Relaxed point defects in Ba2SnTiO6 (Fm-3m)

Each is one defect in a periodic cell, named by the atoms that it adds and removes. Nearby atoms may have rearranged, and its site needn't be the most stable one. Unless it was free, the lattice is the bulk crystal's, which may come from another functional.

O in place of one Ti atom (Ba12O37Sn6Ti5, charge -4), loosely relaxed in r2SCAN:
60
Lattice="8.1237 4.0619 -4.0619 4.0619 -8.1237 -4.0619 -4.0619 -4.0619 -8.1237" pbc="T T T"
Sn 8.133 -8.075 -16.145
Ba 6.08 -6.067 -14.213
Sn 4.037 -8.124 -12.253
O 4.047 -5.99 -12.268
O 1.948 -8.121 -12.243
O 6.164 -8.127 -12.241
O 8.047 -6.148 -12.19
O 6.01 -4.052 -12.185
Ti 4.058 -4.031 -12.189
Sn 8.019 -4.03 -12.191
O 4.074 -2.062 -12.152
O 4.055 -8.074 -10.311
O -0.093 -8.069 -10.217
O 4.055 -4.002 -10.238
Ba 6.079 -2.004 -10.164
Ba 2.043 -9.996 -10.14
O 0.081 -4.043 -10.087
O 8.039 -4.046 -10.071
Ba 2.028 -2.017 -10.132
O 4.074 0.018 -10.084
Ba 2.128 -6.207 -10.026
Ba 5.949 -6.216 -10.024
O -0.009 -2.086 -8.156
Sn 8.142 -0.116 -8.153
O 6.044 -0.036 -8.154
O 1.835 -8.099 -8.128
O -0.078 -6.01 -8.137
O 8.189 -5.996 -8.107
O 4.063 -5.923 -8.132
Ti 8.113 -4.092 -8.144
Ti 0.007 -4.045 -8.101
O 1.971 -3.993 -8.118
Sn 4.049 -3.975 -8.111
O 6.152 -3.99 -8.094
O 8.137 -2.106 -8.098
O 4.06 -1.958 -8.135
Ti 4.076 0.067 -8.092
O -1.958 -4.013 -8.049
O 10.077 -4.031 -8.041
Ba 2.151 -6.188 -6.221
Ba 5.976 -6.194 -6.198
O 0.038 -4.197 -6.174
O 4.152 0.023 -6.178
Ba 6.137 2.185 -6.162
O 8.102 -4.051 -6.138
Ba 6.092 -2.031 -6.081
Ba 2.006 -1.893 -6.054
O 8.126 0.036 -6.089
O 4.03 -3.986 -6.025
O 4.056 -7.949 -5.881
O -0.021 -2.265 -4.581
O 2.078 -4.057 -4.074
Ti 4.041 -4.031 -4.061
O 4.152 -2.063 -4.062
O 2.23 0.048 -4.101
O 6.176 0.048 -4.087
Sn 4.167 0.014 -4.045
O 4.045 -5.969 -3.949
O 0.017 -1.34 -3.432
Ba 2.028 -1.88 -2.086

O in place of one Ti atom (Ba12O37Sn6Ti5, charge -6), loosely relaxed in r2SCAN:
60
Lattice="8.1237 4.0619 -4.0619 4.0619 -8.1237 -4.0619 -4.0619 -4.0619 -8.1237" pbc="T T T"
Ba 6.088 -6.092 -14.224
O 1.945 -8.157 -12.274
Sn 4.028 -8.16 -12.335
O 6.163 -8.177 -12.242
O 8.007 -6.16 -12.183
O 4.039 -6.032 -12.238
Ti 4.062 -4.059 -12.183
Sn 7.94 -4.043 -12.202
O 5.977 -4.088 -12.148
O 4.081 -2.089 -12.129
Sn 4.088 0.038 -12.021
O 4.048 -8.157 -10.416
O -0.134 -8.083 -10.216
O 4.031 -4.011 -10.209
Ba 6.08 -2.016 -10.153
O 0.126 -4.099 -10.09
O 8.012 -4.057 -10.085
Ba 2.038 -2.03 -10.132
Ba 2.194 -9.997 -10.012
Ba 2.178 -6.283 -9.967
O 4.056 -0.006 -10.05
Ba 5.861 -6.3 -9.947
O -0.127 -6.029 -8.16
Ti 8.121 -4.136 -8.192
O -0.037 -2.119 -8.231
Sn 8.152 -0.162 -8.16
O 6.016 -0.064 -8.174
O 4.072 -8.15 -8.106
O 1.733 -8.132 -8.118
O 8.25 -6.025 -8.121
O 4.043 -5.831 -8.087
Ti -0.004 -4.068 -8.127
O 1.945 -3.967 -8.08
O 6.161 -4.009 -8.072
O 10.079 -4.004 -8.054
Sn 4.028 -3.91 -8.084
O 8.112 -2.133 -8.113
O 4.066 -1.937 -8.122
O -1.952 -4.025 -8.033
Ti 4.062 0.071 -8.047
Ba 2.188 -6.232 -6.25
Ba 6.327 2.243 -6.307
Ba 5.928 -6.25 -6.233
O 0.026 -4.181 -6.182
O 8.121 -4.061 -6.186
O 4.177 -0.006 -6.157
Ba 6.093 -2.047 -6.091
O 4.035 -3.957 -6.004
O 8.154 -0.053 -6.028
Ba 1.863 -1.886 -5.931
O 4.065 -8.076 -5.814
O 2.112 -4.165 -4.108
Ti 4.057 -4.057 -4.055
O 0.008 -2.311 -4.104
O 2.334 0.024 -4.073
O 6.208 0.021 -4.088
O 4.176 -2.094 -4.025
Sn 4.246 -0.016 -4.043
O 4.097 -6.003 -3.939
Ba 1.863 -1.831 -2.234

O in place of one Ti atom (Ba12O37Sn6Ti5, charge -1, atomic moments summing to 0.9 μB), loosely relaxed in r2SCAN:
60
Lattice="8.1237 4.0619 -4.0619 4.0619 -8.1237 -4.0619 -4.0619 -4.0619 -8.1237" pbc="T T T"
Ba 6.072 -6.087 -14.233
Sn 4.032 -8.153 -12.286
O 1.966 -8.16 -12.187
O 6.144 -8.147 -12.217
O 8.054 -6.166 -12.195
O 4.046 -6.078 -12.231
O 5.991 -4.083 -12.195
Sn 8.014 -4.075 -12.182
Ti 4.054 -4.03 -12.132
O 4.061 -2.114 -12.127
Sn 4.054 0.002 -12.131
O 4.129 -8.155 -10.256
Ba 1.977 -10.149 -10.213
O -0.051 -8.122 -10.187
O 4.045 -4.032 -10.235
Ba 6.096 -2.025 -10.154
O 0.074 -4.084 -10.069
O 8.069 -4.095 -10.108
Ba 2.022 -2.029 -10.148
O 4.066 0.001 -10.1
Ba 2.102 -6.166 -10.047
Ba 5.998 -6.193 -10.017
O 3.75 -8.673 -8.474
O -0.026 -2.087 -8.171
Sn 8.135 -0.152 -8.151
O 6.093 0.071 -8.167
O 1.9 -8.148 -8.06
O 8.179 -6.056 -8.136
O -0.027 -6.05 -8.08
O 4.038 -5.957 -8.139
O -1.96 -4.059 -8.061
Ti 8.115 -4.125 -8.148
O 10.077 -4.071 -8.069
Ti 0.019 -4.034 -8.144
O 1.96 -3.993 -8.089
Sn 4.062 -4.006 -8.106
O 6.158 -4.027 -8.123
O 8.144 -2.134 -8.144
O 4.084 -1.972 -8.132
Ti 4.047 0.041 -8.095
Ba 2.164 -6.19 -6.182
Ba 5.948 -6.244 -6.231
O 8.093 -4.087 -6.17
O 4.139 -0.011 -6.184
O 0.018 -3.98 -6.098
Ba 2.062 -1.984 -6.078
Ba 6.106 -2.047 -6.096
O 8.115 0.083 -6.131
Ba 6.117 2.098 -6.086
O 4.053 -8.179 -5.959
O 4.055 -4.004 -6.005
O 2.031 -3.954 -4.062
Ti 4.075 -4.04 -4.073
O 0.007 -1.761 -4.105
O 2.195 -0.065 -4.078
O 6.167 -0.007 -4.087
O 4.023 -6.013 -4.015
O 4.165 -2.105 -4.04
Sn 4.146 -0.027 -4.049
Ba 2.024 -1.93 -2.05

O in place of one Ti atom (Ba12O37Sn6Ti5, charge -3, atomic moments summing to 0.9 μB), loosely relaxed in r2SCAN:
60
Lattice="8.1237 4.0619 -4.0619 4.0619 -8.1237 -4.0619 -4.0619 -4.0619 -8.1237" pbc="T T T"
Sn 8.124 -8.092 -16.16
Ba 6.079 -6.065 -14.221
O 1.934 -8.127 -12.255
Sn 4.032 -8.127 -12.265
O 4.052 -5.992 -12.285
O 6.164 -8.134 -12.249
O 8.042 -6.16 -12.168
O 6.02 -4.052 -12.178
Sn 8.038 -4.053 -12.171
Ti 4.061 -4.037 -12.164
O 4.076 -2.069 -12.127
O 4.053 -8.108 -10.322
Ba 1.98 -10.01 -10.21
O -0.095 -8.087 -10.209
O 4.051 -4.013 -10.233
O 0.087 -4.061 -10.079
O 8.05 -4.064 -10.067
Ba 2.028 -2.021 -10.137
Ba 6.097 -2.008 -10.148
O 4.078 0.032 -10.09
Ba 2.15 -6.231 -10.003
Ba 5.945 -6.217 -10.022
O -0.022 -2.091 -8.173
O 1.863 -8.16 -8.108
O -0.058 -6.018 -8.104
O 8.195 -6.022 -8.135
O 4.06 -5.928 -8.114
Ti 8.117 -4.103 -8.147
O -1.967 -4.024 -8.061
Ti 0.019 -4.031 -8.102
O 1.962 -3.981 -8.095
Sn 4.048 -3.978 -8.103
O 6.154 -3.994 -8.097
O 8.157 -2.107 -8.101
O 4.056 -1.96 -8.138
Sn 8.141 -0.112 -8.141
O 6.056 -0.022 -8.146
Ti 4.063 0.059 -8.09
O 10.078 -4.052 -8.047
Ba 2.142 -6.188 -6.219
Ba 5.964 -6.206 -6.207
O 4.138 0.005 -6.171
Ba 6.159 2.168 -6.157
O 0.013 -4.103 -6.136
O 8.095 -4.071 -6.146
Ba 6.093 -2.028 -6.091
O 8.135 0.102 -6.099
O 4.02 -3.965 -6.019
Ba 1.974 -1.9 -6.048
O 4.029 -8.047 -5.911
O -0.237 -2.159 -4.427
O 2.046 -3.961 -4.073
Ti 4.044 -4.015 -4.08
O 2.227 0.037 -4.076
O 6.183 0.035 -4.09
O 4 -5.977 -4.007
O 4.156 -2.067 -4.037
Sn 4.172 -0.002 -4.042
O 0.3 -1.127 -3.695
Ba 2.086 -1.931 -1.994

O in place of one Ti atom (Ba12O37Sn6Ti5, charge -5, atomic moments summing to 0.9 μB), loosely relaxed in r2SCAN:
60
Lattice="8.1237 4.0619 -4.0619 4.0619 -8.1237 -4.0619 -4.0619 -4.0619 -8.1237" pbc="T T T"
Ba 6.075 -6.088 -14.228
Sn 4.034 -8.157 -12.324
O 6.164 -8.168 -12.253
O 1.948 -8.151 -12.247
O 8.018 -6.17 -12.184
O 4.04 -6.03 -12.24
Ti 4.06 -4.058 -12.185
Sn 7.936 -4.042 -12.203
O 5.974 -4.094 -12.146
O 4.08 -2.089 -12.13
Sn 4.083 0.04 -12.025
O 4.062 -8.168 -10.402
O -0.137 -8.081 -10.221
O 4.036 -4.02 -10.207
Ba 6.079 -2.017 -10.153
O 0.118 -4.09 -10.088
O 8.023 -4.058 -10.076
Ba 2.042 -2.037 -10.132
O 4.078 -0.011 -10.053
Ba 2.167 -10.022 -10.045
Ba 2.168 -6.273 -9.977
Ba 5.888 -6.287 -9.967
O -0.128 -6.025 -8.151
Ti 8.123 -4.132 -8.187
O -0.025 -2.121 -8.22
O 6.027 -0.066 -8.157
Sn 8.146 -0.14 -8.159
O 4.061 -8.182 -8.079
O 1.726 -8.123 -8.124
O 8.241 -6.015 -8.127
O 4.056 -5.876 -8.074
Ti -0.004 -4.076 -8.134
O 1.957 -3.999 -8.087
O 6.155 -4.01 -8.088
Sn 4.037 -3.946 -8.087
O 8.126 -2.12 -8.115
O 4.052 -1.958 -8.119
Ti 4.063 0.063 -8.053
O -1.954 -4.024 -8.047
O 10.078 -4.015 -8.042
Ba 6.315 2.248 -6.302
Ba 2.159 -6.198 -6.213
Ba 5.955 -6.219 -6.192
O 0.026 -4.169 -6.181
O 8.099 -4.064 -6.179
O 4.171 -0.004 -6.169
Ba 6.101 -2.051 -6.09
O 4.036 -3.978 -6.006
Ba 1.898 -1.925 -5.971
O 8.147 -0.039 -6.036
O 4.055 -8.05 -5.816
O 2.099 -4.134 -4.1
O 0.003 -2.281 -4.133
O 2.332 0.027 -4.08
O 6.209 0.026 -4.092
Ti 4.055 -4.05 -4.046
O 4.17 -2.095 -4.041
Sn 4.247 -0.013 -4.048
O 4.088 -5.996 -3.936
Ba 1.867 -1.823 -2.227

O in place of one Ti atom (Ba12O37Sn6Ti5, charge +1, atomic moments summing to 0.9 μB), loosely relaxed in r2SCAN:
60
Lattice="8.1237 4.0619 -4.0619 4.0619 -8.1237 -4.0619 -4.0619 -4.0619 -8.1237" pbc="T T T"
Ba 6.085 -6.088 -14.226
Sn 4.047 -8.11 -12.271
O 1.942 -8.145 -12.245
O 6.161 -8.137 -12.219
O 8.052 -6.163 -12.158
O 4.052 -6.022 -12.226
Ti 4.059 -4.069 -12.171
O 6.013 -4.054 -12.193
Sn 8.037 -4.077 -12.168
O 4.073 -2.038 -12.21
Sn 4.072 -0.001 -12.037
O 4.056 -8.179 -10.282
O -0.06 -8.157 -10.229
O 4.053 -4.015 -10.224
Ba 2.031 -2.031 -10.155
Ba 6.086 -2.019 -10.158
Ba 2.068 -10.062 -10.113
Ba 2.098 -6.187 -10.059
Ba 5.992 -6.181 -10.065
O 0.063 -4.064 -10.078
O 8.051 -4.089 -10.083
O 4.092 0.025 -10.044
Ti 8.077 -4.09 -8.166
O 10.174 -4.077 -8.196
O -2.034 -4.045 -8.189
O -0.032 -2.068 -8.16
O 1.888 -8.134 -8.112
O 8.159 -6.056 -8.111
O -0.059 -6.016 -8.088
O 4.058 -5.963 -8.073
Ti 0.027 -4.038 -8.134
O 1.939 -4.004 -8.1
Sn 4.047 -3.977 -8.133
O 6.162 -4.023 -8.107
O 8.159 -2.14 -8.147
O 4.081 -1.953 -8.115
Sn 8.136 -0.148 -8.121
Ti 4.009 0.043 -8.093
O 6.113 0.07 -8.112
O 4.145 -8.534 -7.71
O 4.066 -8.287 -6.374
Ba 2.072 -6.135 -6.184
Ba 6.053 -6.127 -6.167
O 8.147 -4.069 -6.169
O -0.028 -3.982 -6.096
O 4.027 -4.019 -6.051
Ba 1.994 -1.953 -6.058
Ba 6.093 -2.026 -6.09
O 4.098 -0.009 -6.126
O 8.135 0.029 -6.085
Ba 6.029 2.024 -6.088
O 4.032 -6.087 -4.139
Ti 4.091 -4.05 -4.087
O 2.03 -3.992 -4.076
O 4.125 -2.104 -4.054
O 2.143 -0.008 -4.052
O 6.17 0.01 -4.068
Sn 4.145 -0.027 -4.033
O 0.005 -1.747 -3.897
Ba 2.107 -2.045 -2.014

O in place of one Sn atom (Ba12O37Sn5Ti6, charge -2), loosely relaxed in r2SCAN:
60
Lattice="8.1237 4.0619 -4.0619 4.0619 -8.1237 -4.0619 -4.0619 -4.0619 -8.1237" pbc="T T T"
Ba 6.19 -6.182 -14.311
O 4.282 -1.946 -12.349
Sn 4.057 -8.141 -12.197
O 4.049 -6.037 -12.165
Ti 4.072 -4.183 -12.233
Sn 8.126 -4.054 -12.169
O 6.019 -4.033 -12.2
O 2.013 -8.086 -12.138
O 6.098 -8.07 -12.127
O 8.11 -6.098 -12.139
Ba 1.917 -10.273 -10.254
O 4.067 -3.996 -10.255
O 0.04 -8.098 -10.151
Ba 2.085 -1.928 -10.218
Ba 6.052 -1.919 -10.218
O 4.034 -8.107 -10.101
Ba 2.003 -6.07 -10.129
Ba 6.114 -6.081 -10.127
O 0.075 -4.029 -10.114
O 8.055 -4.046 -10.119
O 4.042 0.002 -9.921
Ti 4.043 -8.178 -8.237
O 4.059 -6.191 -8.064
O 0.073 -6.068 -8.106
O 8.05 -6.046 -8.095
Ti 0.023 -4.059 -8.102
O 2.066 -4.07 -8.131
Sn 4.056 -4.063 -8.122
O 6.047 -4.062 -8.126
O -1.738 -4.033 -8.089
Ti 8.071 -4.043 -8.113
O 0.091 -2.049 -8.096
O 4.048 -1.97 -8.075
O 8.022 -2.032 -8.117
Ti 4.06 -0.002 -8.141
O 6.051 0.045 -8.082
O 2.11 -8.139 -8.041
O 9.825 -3.982 -8.038
O 0.097 -4.069 -6.101
O 8.017 -4.038 -6.097
Ba 2.068 -2.043 -6.094
Ba 6.051 -2.032 -6.105
O 4.051 0.041 -6.068
Ba 6.033 2.027 -6.094
O 4.278 -8.294 -6.045
Ba 2.087 -6.164 -5.988
Ba 6.042 -6.167 -5.99
O 4.063 -4.016 -6.03
O 8.123 -0.014 -6.043
O 7.821 3.402 -4.708
O 4.057 -5.861 -4.06
Sn -0.001 -4.056 -4.056
Ti 4.069 -4.084 -4.066
O -0.024 -1.987 -4.09
O 6.19 0.091 -4.066
O 2.069 -4.009 -4.011
O 4.11 -2.001 -4.03
O 1.943 -0.014 -4.035
Sn 4.06 0.028 -4.037
Ba 2.129 -2.027 -2.028

O in place of one Sn atom (Ba12O37Sn5Ti6, charge -4), loosely relaxed in r2SCAN:
60
Lattice="8.1237 4.0619 -4.0619 4.0619 -8.1237 -4.0619 -4.0619 -4.0619 -8.1237" pbc="T T T"
Ba 6.176 -6.167 -14.32
O 6.098 -4.336 -12.252
O 1.971 -8.075 -12.21
Sn 4.039 -8.081 -12.191
O 6.119 -8.054 -12.165
O 8.196 -6.105 -12.196
O 4.019 -6.026 -12.213
Ti 4.086 -4.018 -12.202
O 4.869 -2.229 -12.186
O 3.444 -2.139 -12.185
Ba 1.942 -10.212 -10.256
O 4.025 -8.073 -10.17
O 0.01 -8.042 -10.206
Ba 6.08 -6.064 -10.159
Ba 2.017 -6.048 -10.169
O 4.081 -4.001 -10.225
O 0.01 -4.01 -10.129
O 8.056 -4.011 -10.133
Ba 2.009 -1.938 -10.105
Ba 6.116 -1.923 -10.048
O 4.062 -0.004 -9.942
O 2.037 -8.074 -8.157
O 4.05 -6.101 -8.167
O 2.032 -4.036 -8.156
Ti 4.054 0.047 -8.159
Sn -0.028 -8.097 -8.144
Ti 4.031 -8.096 -8.12
O -0.021 -6.036 -8.131
O 8.062 -6.022 -8.107
Ti -0.039 -4.053 -8.114
Ti 8.129 -4.06 -8.104
O -1.802 -3.954 -8.106
Sn 4.049 -4.029 -8.129
O 6.067 -4.018 -8.118
O 9.897 -4.015 -8.142
O 0.049 -2.018 -8.11
O 4.044 -1.954 -8.058
O 8.095 -2.014 -8.077
O 6.073 0.03 -8.091
O 4.052 -8.13 -6.333
O 0.064 -4.068 -6.117
O 4.033 -4.016 -6.056
O 8.067 -4.047 -6.117
Ba 2.016 -1.995 -6.11
Ba 6.08 -1.987 -6.077
O 4.055 0.078 -6.107
Ba 6.067 2.139 -6.146
Ba 2.109 -6.169 -5.998
Ba 5.979 -6.172 -6.005
O 8.113 0.095 -6.05
O -0.032 -1.969 -4.154
O 4.033 -5.85 -4.061
Ti 4.055 -4.056 -4.075
O 4.024 -2.004 -4.088
O 6.091 -0.106 -4.057
O 1.979 0.033 -4.114
Sn 4.065 0.043 -4.076
Sn 0.007 -4.022 -4.048
O 2.052 -3.987 -4.043
Ba 2.057 -1.916 -2.135

O in place of one Sn atom (Ba12O37Sn5Ti6, charge -6), loosely relaxed in r2SCAN:
60
Lattice="8.1237 4.0619 -4.0619 4.0619 -8.1237 -4.0619 -4.0619 -4.0619 -8.1237" pbc="T T T"
Ba 6.178 -6.24 -14.482
O 6.044 -5.153 -12.287
O 1.924 -8.08 -12.202
O 6.118 -8.052 -12.15
Sn 4.034 -8.031 -12.208
O 3.759 -6.039 -12.163
Ti 4.433 -4.005 -12.201
Sn 7.868 -4.027 -12.192
O 6.13 -2.955 -12.169
O 3.88 -2.223 -12.213
O 8.359 -6.099 -12.099
Ba 2.145 -1.932 -10.298
Ba 1.93 -10.14 -10.236
O 3.996 -8.079 -10.15
O -0.055 -8.044 -10.181
Ba 1.979 -5.988 -10.192
O 4.186 -4.035 -10.205
O -0.039 -3.971 -10.102
O 7.96 -4.009 -10.128
Ba 5.975 -1.744 -10.104
Ba 6.028 -6.113 -10.017
O 4.067 0.098 -9.913
O 1.973 -8.062 -8.164
O 3.955 -6.048 -8.156
O 9.86 -4.054 -8.215
O 2.043 -3.853 -8.201
O 8.061 -2.006 -8.157
Ti 3.876 -8.057 -8.126
O 7.997 -5.989 -8.091
O 0.265 -5.905 -8.071
O -1.806 -3.976 -8.089
Ti -0.009 -4.03 -8.121
Sn 4.044 -3.965 -8.128
Ti 8.058 -4.029 -8.148
O -0.003 -1.949 -8.132
O 4.069 -1.905 -8.078
Ti 4.04 0.152 -8.099
O 6.05 -4.02 -8.029
O 6.084 0.049 -7.996
O 3.976 -8.023 -6.327
O 0.039 -3.953 -6.096
O 3.994 -3.961 -6.052
O 8.084 -3.994 -6.144
Ba 1.987 -1.945 -6.115
O 8.225 -0.003 -6.058
O 3.993 0.054 -6.083
Ba 2.042 -6.13 -6.039
Ba 5.962 -6.11 -5.979
Ba 6.076 -1.919 -6.034
Ba 6.151 2.108 -5.96
O 4.026 -5.821 -4.083
O 2.028 -3.98 -4.085
Ti 4.011 -4.011 -4.054
O -0.071 -1.931 -4.084
O 1.934 0.079 -4.083
Sn -0.006 -3.999 -4.036
O 3.966 -1.989 -4.041
O 5.996 0.042 -4.041
Sn 4.003 0.062 -4.041
Ba 1.856 -1.734 -2.043

O in place of one Sn atom (Ba12O37Sn5Ti6, charge -1, atomic moments summing to 0.9 μB), loosely relaxed in r2SCAN:
60
Lattice="8.1237 4.0619 -4.0619 4.0619 -8.1237 -4.0619 -4.0619 -4.0619 -8.1237" pbc="T T T"
Ba 6.204 -6.201 -14.349
O 4.074 -1.772 -12.335
Sn 4.061 -8.172 -12.231
O 2.023 -8.08 -12.155
O 4.075 -6.077 -12.179
O 8.099 -6.098 -12.152
Ti 4.082 -4.269 -12.218
O 6 -4.001 -12.2
O 6.101 -8.092 -12.144
Ba 1.922 -10.278 -10.265
O 4.07 -4.016 -10.262
O 0.028 -8.092 -10.159
Ba 2.073 -1.959 -10.203
Ba 6.073 -1.951 -10.189
O 4.048 -8.117 -10.137
Ba 1.991 -6.075 -10.145
Ba 6.128 -6.089 -10.132
O 0.077 -4.039 -10.119
O 8.047 -4.05 -10.132
O 4.059 -0.014 -9.922
Ti 4.042 -8.156 -8.329
Sn 0.001 -8.118 -8.119
O 2.125 -8.14 -8.053
O 4.057 -6.201 -8.072
O 0.077 -6.071 -8.108
O 8.047 -6.059 -8.099
O -1.742 -4.074 -8.12
Ti 0.025 -4.07 -8.111
O 2.06 -4.077 -8.131
Sn 4.061 -4.069 -8.13
O 6.064 -4.069 -8.134
Ti 8.093 -4.051 -8.13
O 9.866 -4.06 -8.135
O 0.074 -2.069 -8.109
O 4.057 -1.98 -8.085
O 8.053 -2.037 -8.107
Ti 4.059 -0.014 -8.147
O 6.057 0.043 -8.071
Sn 8.124 0.017 -8.105
O 0.071 -4.049 -6.096
O 8.052 -4.048 -6.128
Ba 2.078 -2.053 -6.098
Ba 6.044 -2.036 -6.115
O 4.034 0.034 -6.066
Ba 6.025 2.026 -6.087
Ba 2.053 -6.127 -6.007
Ba 6.052 -6.139 -6.016
O 4.068 -4.021 -6.041
O 8.136 0.024 -6.015
O 4.069 -8.285 -5.824
O 8.116 3.643 -4.475
O 4.067 -5.861 -4.077
Ti 4.066 -4.087 -4.075
O 6.21 0.071 -4.068
O 2.066 -4.009 -4.016
O -0.014 -1.954 -4.035
O 4.088 -2.006 -4.026
O 1.913 -0.009 -3.986
Sn 4.061 0.019 -4.041
Ba 2.102 -2.038 -2.031

O in place of one Sn atom (Ba12O37Sn5Ti6, charge -3, atomic moments summing to 0.9 μB), loosely relaxed in r2SCAN:
60
Lattice="8.1237 4.0619 -4.0619 4.0619 -8.1237 -4.0619 -4.0619 -4.0619 -8.1237" pbc="T T T"
Ba 6.217 -6.18 -14.325
Sn 4.053 -8.152 -12.194
O 1.993 -8.076 -12.178
O 6.123 -8.092 -12.172
O 4.057 -6.071 -12.246
O 8.107 -6.091 -12.158
Ti 4.074 -4.217 -12.195
O 6.032 -4.072 -12.202
O 4.256 -2.192 -11.801
Ba 1.948 -10.232 -10.245
O -0.032 -8.057 -10.18
O 4.06 -8.094 -10.182
O 4.071 -4.111 -10.229
Ba 2.067 -1.959 -10.169
Ba 2.01 -6.093 -10.133
Ba 6.106 -6.101 -10.134
O 0.065 -4.026 -10.128
O 8.068 -4.023 -10.122
Ba 6.158 -1.93 -10.095
O 4.085 0.022 -9.92
O 2.042 -8.125 -8.188
O 4.063 -6.105 -8.199
Ti 4.058 0.011 -8.153
Sn -0.02 -8.103 -8.132
Ti 4.044 -8.117 -8.142
O 0.05 -6.054 -8.113
O 8.063 -6.035 -8.104
O -1.763 -4.06 -8.118
Ti 0.011 -4.059 -8.107
Sn 4.06 -4.05 -8.13
Ti 8.111 -4.07 -8.096
O 2.047 -4.041 -8.132
O 6.08 -4.02 -8.12
O 9.883 -4.03 -8.108
O 0.056 -2.065 -8.124
O 4.058 -1.97 -8.096
O 6.079 0.041 -8.069
O 8.099 -2.01 -8.047
O 4.054 -8.029 -6.382
O 0.064 -4.058 -6.102
O 8.063 -4.064 -6.109
Ba 2.043 -2.012 -6.085
Ba 6.045 -2.028 -6.101
O 4.088 0.046 -6.087
Ba 6.051 2.103 -6.137
Ba 2.116 -6.165 -6.006
Ba 5.991 -6.176 -6
O 4.055 -4.014 -6.048
O 8.137 0.118 -5.997
O 7.899 2.909 -4.436
Ti 4.053 -4.06 -4.054
O -0.015 -1.976 -4.105
O 1.999 0.006 -4.1
Sn 4.071 0.031 -4.055
O 6.192 0.079 -4.068
O 4.052 -5.844 -4.049
Sn 0.016 -4.019 -4.032
O 2.062 -3.982 -4.023
O 4.09 -1.997 -4.035
Ba 2.004 -1.922 -1.992

Ba in place of one O atom (Ba13O35Sn6Ti6, charge +2), loosely relaxed in r2SCAN:
60
Lattice="8.1237 4.0619 -4.0619 4.0619 -8.1237 -4.0619 -4.0619 -4.0619 -8.1237" pbc="T T T"
Ba 6.032 -6.055 -14.156
Sn 4.066 -8.154 -12.19
O 6.136 -8.186 -12.221
O 1.999 -8.143 -12.18
O 4.073 -6.087 -12.198
O 8.101 -6.131 -12.165
Ti 4.059 -4.056 -12.184
O 6.04 -4.072 -12.21
Sn 8.086 -4.03 -12.166
O 4.157 -2.166 -12.183
O -0.01 -8.114 -10.184
Ba 2.084 -6.156 -10.221
Ba 6.091 -6.157 -10.212
O 4.077 -4.096 -10.187
Ba 2.059 -2.035 -10.16
O 4.076 -8.16 -10.128
O 8.028 -4.067 -10.11
O -0.014 -4.058 -10.032
Ba 6.038 -2.226 -9.971
O 4.152 -0.011 -10.037
Ba 2 -9.949 -9.941
O 9.817 -3.95 -8.195
Sn 8.085 -0.031 -8.167
O 2.055 -8.085 -8.069
Ti 4.098 -8.103 -8.089
O 4.093 -6.155 -8.129
O 8.101 -6.052 -8.1
O -0.033 -5.974 -8.125
Ba -1.984 -4.107 -8.103
Ti 0.49 -4.05 -8.142
O 2.217 -4.099 -8.106
Sn 4.16 -4.077 -8.118
O 6.123 -4.093 -8.107
Ti 7.999 -4.086 -8.111
Sn 11.678 -4.059 -8.128
O -0.011 -2.166 -8.138
O 8.01 -2.081 -8.131
O 4.076 -2.01 -8.102
Ti 4.059 -0.008 -8.139
O 6.036 0.019 -8.128
O 4.174 -8.138 -6.202
Ba 6.076 -5.946 -6.25
O -0.034 -4.074 -6.225
Ba 2.005 -6.101 -6.098
O 8.088 -4.1 -6.139
O 4.074 0.003 -6.111
O 8.099 -0.031 -6.065
Ba 6.038 1.962 -6.141
O 4.09 -4.071 -6.042
Ba 2.085 -1.975 -6.041
Ba 6.092 -1.985 -6.04
O 4.175 -6.003 -4.06
O 2.055 -4.134 -4.115
Ti 4.098 -4.109 -4.092
O -0.009 -2.015 -4.087
O 2.003 -0.015 -4.058
O 4.076 -2.072 -4.039
Sn 4.068 -0.007 -4.042
O 6.136 0.025 -4.011
Ba 1.999 -2.265 -2.255

Ba in place of one O atom (Ba13O35Sn6Ti6, charge +4), loosely relaxed in r2SCAN:
60
Lattice="8.1237 4.0619 -4.0619 4.0619 -8.1237 -4.0619 -4.0619 -4.0619 -8.1237" pbc="T T T"
Ba 6.028 -6.025 -14.175
O 6.151 -8.152 -12.229
O 2.011 -8.121 -12.166
Sn 4.087 -8.094 -12.185
O 8.049 -6.122 -12.209
O 4.131 -5.994 -12.181
Ti 4.053 -4.025 -12.188
O 6.031 -3.75 -12.219
O 3.957 -1.978 -12.186
O 4.204 -0.013 -10.262
O -0.02 -8.145 -10.231
Ba 2.057 -6.121 -10.189
Ba 6.097 -6.108 -10.163
O 4.072 -4.07 -10.159
Ba 2.103 -1.989 -10.171
Ba 2 -10.063 -10.069
O 4.083 -8.105 -10.103
O 8.043 -4.083 -10.096
O -0.048 -4.055 -10.001
Ba 6.03 -2.272 -9.728
Ti 4.052 -8.108 -8.166
O 0.189 -6.017 -8.155
Ba -1.941 -4.888 -8.181
Sn 8.054 -0.044 -8.196
O 2.1 -8.163 -8.084
Sn -0.016 -8.088 -8.119
O 4.031 -6.174 -8.084
O 8.126 -6.061 -8.082
Sn 4.127 -4.11 -8.073
Ti 8.026 -4.13 -8.064
O 2.154 -3.968 -8.074
O 9.868 -3.954 -8.125
Ti 0.44 -3.89 -8.125
Sn 11.745 -3.935 -8.134
O -0.025 -2.095 -8.106
O 8.011 -2.084 -8.088
O 4.065 -1.992 -8.064
Ti 4.057 0.03 -8.062
O 5.995 0.026 -8.148
O 6.117 -4.168 -8.027
O -0.146 -4.107 -6.281
Ba 1.972 -6.103 -6.114
Ba 6.089 -6.059 -6.141
O 8.095 -4.081 -6.109
Ba 2.1 -1.953 -6.069
O 4.058 0.034 -6.145
O 8.088 0.012 -6.054
Ba 6.068 2.01 -6.129
O 4.194 -8.167 -6.017
O 4.096 -4.087 -6.023
Ba 6.108 -1.992 -6.02
O 2.026 -4.185 -4.205
O 4.181 -6.073 -4.084
Ti 4.162 -4.103 -4.108
O 4.091 -2.081 -4.094
O -0.022 -2.023 -4.14
O 1.995 -0.016 -4.042
Sn 4.074 0.01 -4.027
O 6.138 0.012 -4.01
Ba 2.001 -2.337 -2.538
